Relaxed structures from a DFT study of these cases:
- H2O adsorbed on a full inhibitor layer of acetic acid (bound by AcOH → C2H3O* + O* + ½ H2; 3.9 per nm²) on bare Mo(110)
- the reaction C2H3O* + H2O → C2H4O + OH* at a full inhibitor layer of acetic acid (bound by AcOH → C2H3O* + O* + ½ H2; 3.9 per nm²) on bare Mo(110)

They can include metastable forms and reference structures, such as a clean host or a free molecule. Learned potentials proposed many of the starting structures, and made any amorphous part.

A slab (C12H20Mo88O13), relaxed in r2SCAN+rVV10 with the first 44 atoms held:
133
Lattice="12.9631 0 0 -6.1003 11.8623 0 0 0 25" pbc="T T F"
Mo 6.482 0 6
Mo 9.15 0.539 6
Mo 11.819 1.078 6
Mo 1.525 1.618 6
Mo 4.194 2.157 6
Mo 6.863 2.696 6
Mo 9.532 3.235 6
Mo -0.762 3.774 6
Mo 1.906 4.314 6
Mo 4.575 4.853 6
Mo 7.244 5.392 6
Mo -3.05 5.931 6
Mo -0.381 6.47 6
Mo 2.288 7.01 6
Mo 4.957 7.549 6
Mo 7.625 8.088 6
Mo -2.669 8.627 6
Mo 0 9.166 6
Mo 2.669 9.706 6
Mo 5.338 10.245 6
Mo -4.957 10.784 6
Mo -2.288 11.323 6
Mo 0 0 8.223
Mo 2.669 0.539 8.223
Mo 5.338 1.078 8.223
Mo 8.007 1.618 8.223
Mo 10.676 2.157 8.223
Mo 0.381 2.696 8.223
Mo 3.05 3.235 8.223
Mo 5.719 3.774 8.223
Mo 8.388 4.314 8.223
Mo -1.906 4.853 8.223
Mo 0.763 5.392 8.223
Mo 3.431 5.931 8.223
Mo 6.1 6.47 8.223
Mo 8.769 7.01 8.223
Mo -1.525 7.549 8.223
Mo 1.144 8.088 8.223
Mo 3.813 8.627 8.223
Mo 6.482 9.166 8.223
Mo -3.813 9.706 8.223
Mo -1.144 10.245 8.223
Mo 1.525 10.784 8.223
Mo 4.194 11.323 8.223
Mo 1.535 1.629 10.449
Mo 1.887 4.327 10.419
Mo 4.6 4.847 10.426
Mo 9.895 5.93 10.44
Mo 2.321 7.001 10.424
Mo 0.023 9.153 10.385
Mo 0.383 11.834 10.433
Mo 9.143 0.561 10.48
Mo 11.828 1.08 10.467
Mo 4.189 2.168 10.462
Mo 6.855 2.707 10.456
Mo 9.513 3.251 10.509
Mo -0.768 3.761 10.456
Mo 7.261 5.415 10.459
Mo -0.388 6.479 10.462
Mo 4.985 7.555 10.502
Mo 7.629 8.109 10.466
Mo -2.647 8.651 10.511
Mo 2.691 9.714 10.453
Mo 5.331 10.265 10.461
Mo -4.915 10.8 10.474
Mo -2.288 11.342 10.501
Mo 0.783 5.429 12.55
Mo 0.011 0.144 12.567
Mo 3.066 3.287 12.572
Mo 5.741 3.819 12.622
Mo 3.383 5.917 12.644
Mo -1.535 7.586 12.635
Mo 1.203 8.087 12.611
Mo 3.883 8.647 12.628
Mo 1.474 10.727 12.631
Mo 5.38 1.097 12.656
Mo 7.964 1.569 12.694
Mo 10.687 2.189 12.689
Mo 0.273 2.805 12.713
Mo 8.435 4.239 12.675
Mo -1.831 4.939 12.668
Mo 6.046 6.447 12.67
Mo 8.822 7.089 12.729
Mo 6.578 9.281 12.695
Mo -3.91 9.818 12.746
Mo -1.089 10.274 12.748
Mo 4.22 11.291 12.748
Mo 2.684 0.649 12.76
O 1.84 6.56 13.841
O 4.501 7.087 13.814
O 8.705 0 13.86
O 9.116 2.735 13.9
O -0.265 4.367 13.899
O 4.967 9.78 13.88
C 4.592 2.454 14.107
O 9.442 5.497 14.14
O 7.163 7.639 14.099
O -0.369 8.633 14.136
O 11.492 0.6 14.176
C -2.457 6.414 14.226
C -0.501 1.567 14.252
O 3.239 2.163 14.309
C 8.137 8.629 14.297
C 0.668 9.561 14.25
C -2.017 11.281 14.322
O -3.393 11.144 14.36
H 5.965 4.006 14.85
C 5.215 3.255 15.218
H 8.21 0.73 15.605
C -2.001 6.527 15.649
H 5.634 0.134 15.67
C -0.032 1.806 15.652
H 0.801 2.508 15.672
C 1.191 9.613 15.654
H 2.042 10.288 15.725
C -1.512 11.692 15.675
H 8.329 2.202 15.82
H 4.456 3.814 15.77
H -1.293 7.342 15.779
C 8.35 8.848 15.764
H 5.805 2.611 15.878
H -1.505 5.591 15.929
H 1.518 8.607 15.94
H -3.641 9.293 15.964
H 3.973 0.639 16.077
H 0.287 0.86 16.101
H 7.58 9.527 16.144
O 7.87 1.432 16.179
H -0.855 2.213 16.25
H -2.855 6.669 16.314
H 8.254 7.901 16.301
H 0.422 9.932 16.362
H -1.627 10.836 16.354

A slab (C12H20Mo88O13), relaxed in r2SCAN+rVV10 with the first 44 atoms held:
133
Lattice="12.9631 0 0 -6.1003 11.8623 0 0 0 25" pbc="T T F"
Mo 6.482 0 6
Mo 9.15 0.539 6
Mo 11.819 1.078 6
Mo 1.525 1.618 6
Mo 4.194 2.157 6
Mo 6.863 2.696 6
Mo 9.532 3.235 6
Mo -0.762 3.774 6
Mo 1.906 4.314 6
Mo 4.575 4.853 6
Mo 7.244 5.392 6
Mo -3.05 5.931 6
Mo -0.381 6.47 6
Mo 2.288 7.01 6
Mo 4.957 7.549 6
Mo 7.625 8.088 6
Mo -2.669 8.627 6
Mo 0 9.166 6
Mo 2.669 9.706 6
Mo 5.338 10.245 6
Mo -4.957 10.784 6
Mo -2.288 11.323 6
Mo 0 0 8.223
Mo 2.669 0.539 8.223
Mo 5.338 1.078 8.223
Mo 8.007 1.618 8.223
Mo 10.676 2.157 8.223
Mo 0.381 2.696 8.223
Mo 3.05 3.235 8.223
Mo 5.719 3.774 8.223
Mo 8.388 4.314 8.223
Mo -1.906 4.853 8.223
Mo 0.763 5.392 8.223
Mo 3.431 5.931 8.223
Mo 6.1 6.47 8.223
Mo 8.769 7.01 8.223
Mo -1.525 7.549 8.223
Mo 1.144 8.088 8.223
Mo 3.813 8.627 8.223
Mo 6.482 9.166 8.223
Mo -3.813 9.706 8.223
Mo -1.144 10.245 8.223
Mo 1.525 10.784 8.223
Mo 4.194 11.323 8.223
Mo 1.887 4.325 10.422
Mo 4.601 4.848 10.427
Mo 9.895 5.932 10.441
Mo 2.321 7.001 10.423
Mo 0.024 9.153 10.386
Mo 0.381 11.835 10.433
Mo 9.144 0.562 10.478
Mo 11.829 1.081 10.469
Mo 1.535 1.629 10.45
Mo 4.187 2.166 10.463
Mo 6.855 2.707 10.455
Mo 9.515 3.251 10.51
Mo -0.767 3.763 10.456
Mo 7.262 5.415 10.458
Mo -0.387 6.479 10.463
Mo 4.985 7.556 10.501
Mo 7.631 8.111 10.464
Mo -2.648 8.651 10.511
Mo 2.69 9.715 10.452
Mo 5.331 10.265 10.459
Mo -4.916 10.799 10.473
Mo -2.289 11.34 10.502
Mo 0.013 0.141 12.566
Mo 3.071 3.287 12.577
Mo 5.743 3.816 12.612
Mo 0.783 5.429 12.551
Mo 3.385 5.917 12.644
Mo -1.533 7.585 12.637
Mo 1.207 8.088 12.611
Mo 3.879 8.649 12.625
Mo 1.476 10.724 12.631
Mo 5.384 1.101 12.659
Mo 7.963 1.564 12.697
Mo 10.681 2.196 12.689
Mo 0.273 2.804 12.713
Mo 8.426 4.241 12.678
Mo -1.831 4.938 12.668
Mo 6.048 6.45 12.671
Mo 8.819 7.089 12.728
Mo 6.582 9.278 12.691
Mo -1.09 10.275 12.748
Mo 4.214 11.302 12.742
Mo 2.686 0.644 12.758
Mo -3.915 9.818 12.752
O 1.842 6.562 13.84
O 4.501 7.09 13.812
O 8.703 0.007 13.85
O 9.113 2.734 13.887
O -0.268 4.367 13.898
O 4.96 9.78 13.886
C 4.594 2.458 14.115
O 9.444 5.499 14.135
O 7.161 7.644 14.102
O -0.358 8.621 14.136
O 11.487 0.61 14.176
C -2.46 6.42 14.228
C -0.486 1.562 14.25
O 3.24 2.151 14.308
C 8.136 8.63 14.307
C 0.651 9.575 14.251
C -2.027 11.266 14.325
O -3.402 11.143 14.364
H 5.971 3.974 14.91
C 5.195 3.247 15.25
C -0.001 1.783 15.648
H 5.639 0.067 15.668
H 0.85 2.465 15.663
C -2.009 6.534 15.653
C 1.167 9.66 15.656
H 5.201 10.116 15.714
C -1.518 11.67 15.68
H 4.428 3.819 15.779
H -1.308 7.355 15.785
C 8.356 8.843 15.773
H 1.876 10.481 15.757
H 5.729 2.592 15.945
H -1.505 5.602 15.931
H 1.683 8.724 15.897
H -3.621 9.26 15.968
H 3.994 0.641 16.073
H 0.3 0.825 16.089
H 7.602 9.539 16.16
H -0.805 2.213 16.254
H -2.866 6.668 16.316
H 8.239 7.897 16.306
H 0.354 9.785 16.373
H -1.663 10.824 16.364
H 5.095 11.384 16.524
O 5.4 10.475 16.594

A slab (C12H18Mo88O12), relaxed in r2SCAN+rVV10 with the first 44 atoms held:
130
Lattice="12.9631 0 0 -6.1003 11.8623 0 0 0 25" pbc="T T F"
Mo 6.482 0 6
Mo 9.15 0.539 6
Mo 11.819 1.078 6
Mo 1.525 1.618 6
Mo 4.194 2.157 6
Mo 6.863 2.696 6
Mo 9.532 3.235 6
Mo -0.762 3.774 6
Mo 1.906 4.314 6
Mo 4.575 4.853 6
Mo 7.244 5.392 6
Mo -3.05 5.931 6
Mo -0.381 6.47 6
Mo 2.288 7.01 6
Mo 4.957 7.549 6
Mo 7.625 8.088 6
Mo -2.669 8.627 6
Mo 0 9.166 6
Mo 2.669 9.706 6
Mo 5.338 10.245 6
Mo -4.957 10.784 6
Mo -2.288 11.323 6
Mo 0 0 8.223
Mo 2.669 0.539 8.223
Mo 5.338 1.078 8.223
Mo 8.007 1.618 8.223
Mo 10.676 2.157 8.223
Mo 0.381 2.696 8.223
Mo 3.05 3.235 8.223
Mo 5.719 3.774 8.223
Mo 8.388 4.314 8.223
Mo -1.906 4.853 8.223
Mo 0.763 5.392 8.223
Mo 3.431 5.931 8.223
Mo 6.1 6.47 8.223
Mo 8.769 7.01 8.223
Mo -1.525 7.549 8.223
Mo 1.144 8.088 8.223
Mo 3.813 8.627 8.223
Mo 6.482 9.166 8.223
Mo -3.813 9.706 8.223
Mo -1.144 10.245 8.223
Mo 1.525 10.784 8.223
Mo 4.194 11.323 8.223
Mo 1.536 1.628 10.45
Mo 1.888 4.325 10.421
Mo 4.601 4.848 10.426
Mo 9.894 5.933 10.44
Mo 2.32 7.001 10.424
Mo 0.024 9.153 10.385
Mo 0.382 11.835 10.433
Mo 9.144 0.561 10.48
Mo 11.827 1.079 10.47
Mo 4.187 2.166 10.463
Mo 6.857 2.707 10.455
Mo 9.513 3.25 10.511
Mo -0.767 3.759 10.452
Mo 7.263 5.416 10.457
Mo -0.388 6.477 10.461
Mo 4.985 7.556 10.501
Mo 7.63 8.113 10.466
Mo -2.647 8.651 10.509
Mo 2.689 9.715 10.453
Mo 5.33 10.266 10.462
Mo -4.915 10.799 10.472
Mo -2.289 11.341 10.502
Mo 0.785 5.428 12.549
Mo 0.015 0.142 12.568
Mo 3.071 3.288 12.576
Mo 5.744 3.818 12.612
Mo 3.383 5.918 12.644
Mo -1.54 7.589 12.634
Mo 1.199 8.087 12.612
Mo 3.88 8.65 12.628
Mo 1.475 10.725 12.631
Mo 5.382 1.102 12.658
Mo 7.961 1.567 12.698
Mo 10.679 2.194 12.69
Mo 0.276 2.801 12.708
Mo 8.427 4.248 12.683
Mo -1.827 4.928 12.668
Mo 6.047 6.45 12.667
Mo 8.821 7.083 12.723
Mo 6.577 9.282 12.693
Mo -1.091 10.276 12.746
Mo 2.685 0.646 12.76
Mo -3.913 9.816 12.751
Mo 4.213 11.295 12.755
O 8.698 0.012 13.849
O 1.839 6.561 13.842
O 4.501 7.088 13.813
O 9.113 2.738 13.89
O -0.259 4.362 13.897
O 4.967 9.781 13.878
C 4.592 2.461 14.114
O 9.419 5.542 14.147
O 7.157 7.64 14.092
O -0.365 8.619 14.139
O 11.505 0.589 14.177
C -0.503 1.571 14.25
C -2.406 6.375 14.218
O 3.239 2.156 14.31
C 8.136 8.625 14.298
C 0.643 9.574 14.25
C -2.02 11.277 14.322
O -3.395 11.143 14.366
H 5.97 3.981 14.903
C 5.196 3.253 15.246
C -0.035 1.816 15.65
C -1.896 6.444 15.626
H 5.646 0.084 15.663
H 0.787 2.532 15.668
H -0.891 6.86 15.652
C 1.157 9.661 15.656
C -1.511 11.683 15.676
H 4.428 3.825 15.775
C 8.337 8.826 15.769
H 1.874 10.476 15.753
H 5.732 2.6 15.942
H 1.66 8.719 15.902
H -1.874 5.432 16.043
H -3.718 9.386 15.976
H 4 0.654 16.068
H 0.301 0.875 16.096
H -0.863 2.211 16.248
H 7.485 9.383 16.174
H -2.547 7.058 16.253
H 8.366 7.856 16.274
H 0.343 9.8 16.37
H -1.652 10.837 16.36

A slab (C10H16Mo88O12), relaxed in r2SCAN+rVV10 with the first 44 atoms held:
126
Lattice="12.9631 0 0 -6.1003 11.8623 0 0 0 25" pbc="T T F"
Mo 6.482 0 6
Mo 9.15 0.539 6
Mo 11.819 1.078 6
Mo 1.525 1.618 6
Mo 4.194 2.157 6
Mo 6.863 2.696 6
Mo 9.532 3.235 6
Mo -0.762 3.774 6
Mo 1.906 4.314 6
Mo 4.575 4.853 6
Mo 7.244 5.392 6
Mo -3.05 5.931 6
Mo -0.381 6.47 6
Mo 2.288 7.01 6
Mo 4.957 7.549 6
Mo 7.625 8.088 6
Mo -2.669 8.627 6
Mo 0 9.166 6
Mo 2.669 9.706 6
Mo 5.338 10.245 6
Mo -4.957 10.784 6
Mo -2.288 11.323 6
Mo 0 0 8.223
Mo 2.669 0.539 8.223
Mo 5.338 1.078 8.223
Mo 8.007 1.618 8.223
Mo 10.676 2.157 8.223
Mo 0.381 2.696 8.223
Mo 3.05 3.235 8.223
Mo 5.719 3.774 8.223
Mo 8.388 4.314 8.223
Mo -1.906 4.853 8.223
Mo 0.763 5.392 8.223
Mo 3.431 5.931 8.223
Mo 6.1 6.47 8.223
Mo 8.769 7.01 8.223
Mo -1.525 7.549 8.223
Mo 1.144 8.088 8.223
Mo 3.813 8.627 8.223
Mo 6.482 9.166 8.223
Mo -3.813 9.706 8.223
Mo -1.144 10.245 8.223
Mo 1.525 10.784 8.223
Mo 4.194 11.323 8.223
Mo 11.811 1.095 10.425
Mo 1.541 1.606 10.429
Mo -0.763 3.74 10.428
Mo 1.896 4.314 10.418
Mo 4.613 4.858 10.444
Mo 9.912 5.919 10.4
Mo 2.314 6.985 10.43
Mo 0.026 9.142 10.389
Mo 0.377 11.836 10.429
Mo 9.14 0.576 10.467
Mo 4.189 2.163 10.462
Mo 6.853 2.716 10.459
Mo 9.51 3.256 10.494
Mo 7.272 5.431 10.474
Mo -0.371 6.459 10.461
Mo 4.995 7.569 10.53
Mo 7.606 8.107 10.502
Mo -2.646 8.644 10.485
Mo 2.684 9.72 10.453
Mo 5.344 10.28 10.503
Mo -4.944 10.791 10.525
Mo -2.285 11.336 10.491
Mo 0.005 0.185 12.641
Mo 0.34 2.72 12.602
Mo 3.068 3.262 12.577
Mo 5.721 3.824 12.604
Mo -1.847 4.927 12.605
Mo 0.776 5.339 12.581
Mo -1.544 7.562 12.648
Mo 1.188 8.066 12.604
Mo 3.825 8.655 12.619
Mo -3.848 9.705 12.625
Mo 1.449 10.724 12.631
Mo 5.38 1.1 12.658
Mo 7.93 1.578 12.685
Mo 10.683 2.176 12.664
Mo 8.393 4.319 12.696
Mo 3.374 5.919 12.65
Mo 8.883 7.016 12.686
Mo -1.098 10.269 12.73
Mo 4.178 11.399 12.692
Mo 2.685 0.627 12.765
Mo 6.051 6.528 12.751
Mo 6.452 9.453 12.965
O 8.662 0.051 13.838
O 9.154 2.746 13.818
O -0.371 4.142 13.842
O 1.786 6.51 13.836
O 4.416 7.112 13.826
O 4.693 9.889 13.907
C 4.592 2.454 14.122
O -0.366 8.601 14.13
O 9.515 5.449 14.172
C -2.392 6.361 14.24
C 8.051 8.239 14.21
C 0.636 9.563 14.241
O 3.238 2.137 14.308
O 6.711 7.864 14.282
O -3.439 11.036 14.307
C -2.067 11.238 14.298
O 6.869 11.001 14.415
H -5.208 11.027 14.812
H 5.959 3.954 14.947
C 5.183 3.226 15.274
C -1.838 6.39 15.634
C 8.54 8.556 15.599
H -3.377 8.854 15.613
C 1.152 9.655 15.645
H 5.554 0.063 15.673
H -1.069 7.151 15.744
H 1.886 10.455 15.731
C -1.598 11.643 15.665
H 4.409 3.789 15.802
H -1.393 5.412 15.845
H 1.635 8.707 15.905
H 5.707 2.56 15.968
H 3.893 0.603 16.052
H 7.929 9.335 16.065
H 8.419 7.654 16.209
H -1.738 10.79 16.341
H -2.635 6.561 16.36
H 0.339 9.821 16.356

A slab (C10H16Mo88O12), relaxed in r2SCAN+rVV10 with the first 44 atoms held:
126
Lattice="12.9631 0 0 -6.1003 11.8623 0 0 0 25" pbc="T T F"
Mo 6.482 0 6
Mo 9.15 0.539 6
Mo 11.819 1.078 6
Mo 1.525 1.618 6
Mo 4.194 2.157 6
Mo 6.863 2.696 6
Mo 9.532 3.235 6
Mo -0.762 3.774 6
Mo 1.906 4.314 6
Mo 4.575 4.853 6
Mo 7.244 5.392 6
Mo -3.05 5.931 6
Mo -0.381 6.47 6
Mo 2.288 7.01 6
Mo 4.956 7.549 6
Mo 7.625 8.088 6
Mo -2.669 8.627 6
Mo 0 9.166 6
Mo 2.669 9.706 6
Mo 5.338 10.245 6
Mo -4.956 10.784 6
Mo -2.288 11.323 6
Mo 0 0 8.223
Mo 2.669 0.539 8.223
Mo 5.338 1.078 8.223
Mo 8.007 1.618 8.223
Mo 10.676 2.157 8.223
Mo 0.381 2.696 8.223
Mo 3.05 3.235 8.223
Mo 5.719 3.774 8.223
Mo 8.388 4.314 8.223
Mo -1.906 4.853 8.223
Mo 0.763 5.392 8.223
Mo 3.431 5.931 8.223
Mo 6.1 6.47 8.223
Mo 8.769 7.01 8.223
Mo -1.525 7.549 8.223
Mo 1.144 8.088 8.223
Mo 3.813 8.627 8.223
Mo 6.482 9.166 8.223
Mo -3.813 9.706 8.223
Mo -1.144 10.245 8.223
Mo 1.525 10.784 8.223
Mo 4.194 11.323 8.223
Mo 6.859 2.706 10.45
Mo -0.776 3.772 10.412
Mo 1.896 4.317 10.424
Mo 4.614 4.85 10.431
Mo -3.055 5.949 10.449
Mo 2.32 6.978 10.446
Mo 0.032 9.143 10.391
Mo 5.326 10.269 10.437
Mo 0.384 11.831 10.434
Mo 9.134 0.559 10.459
Mo 11.821 1.098 10.467
Mo 1.545 1.64 10.457
Mo 4.191 2.159 10.475
Mo 9.526 3.259 10.505
Mo 7.275 5.424 10.453
Mo -0.378 6.479 10.468
Mo 4.991 7.562 10.51
Mo 7.641 8.121 10.47
Mo -2.639 8.662 10.513
Mo 2.692 9.714 10.455
Mo -4.92 10.83 10.503
Mo -2.276 11.336 10.502
Mo 12.916 0.089 12.535
Mo 10.704 2.2 12.643
Mo 3.114 3.33 12.602
Mo 5.775 3.842 12.609
Mo 0.825 5.384 12.562
Mo 3.419 5.939 12.646
Mo 1.219 8.099 12.626
Mo 3.89 8.67 12.64
Mo 1.481 10.737 12.631
Mo 5.356 1.09 12.651
Mo 7.988 1.567 12.668
Mo 0.386 2.821 12.677
Mo 8.403 4.27 12.668
Mo -1.777 4.921 12.665
Mo 6.07 6.47 12.67
Mo 8.823 7.107 12.707
Mo -1.505 7.57 12.659
Mo 6.566 9.345 12.707
Mo -1.049 10.275 12.732
Mo 4.208 11.352 12.727
Mo -3.874 9.81 12.762
Mo 2.672 0.705 12.879
O 9.118 2.747 13.824
O 1.824 6.523 13.84
O 4.523 7.115 13.822
O 8.734 0.035 13.854
O -1.147 3.39 13.877
O 4.963 9.841 13.893
O 0.908 1.229 14.038
C 4.655 2.505 14.122
O 9.483 5.566 14.077
O 7.2 7.649 14.085
C -2.329 6.377 14.236
O -0.337 8.612 14.166
C 8.131 8.678 14.307
C 0.693 9.549 14.252
C -1.908 11.325 14.315
O 3.302 2.225 14.357
O -3.281 11.131 14.372
H 6.079 3.993 14.889
H 0.95 1.204 15.001
C 5.294 3.284 15.246
H 5.757 0.135 15.646
C 1.235 9.634 15.649
C -1.904 6.41 15.67
H 1.994 10.413 15.718
C -1.398 11.725 15.669
H 4.549 3.872 15.787
H -0.949 6.924 15.772
C 8.297 8.879 15.783
H 5.829 2.619 15.932
H 1.69 8.672 15.907
H -1.806 5.385 16.04
H -3.796 9.49 16.008
H 4.115 0.69 16.076
H 7.406 9.375 16.182
H -2.647 6.922 16.289
H 8.379 7.91 16.282
H -1.523 10.871 16.347
H 0.441 9.833 16.372
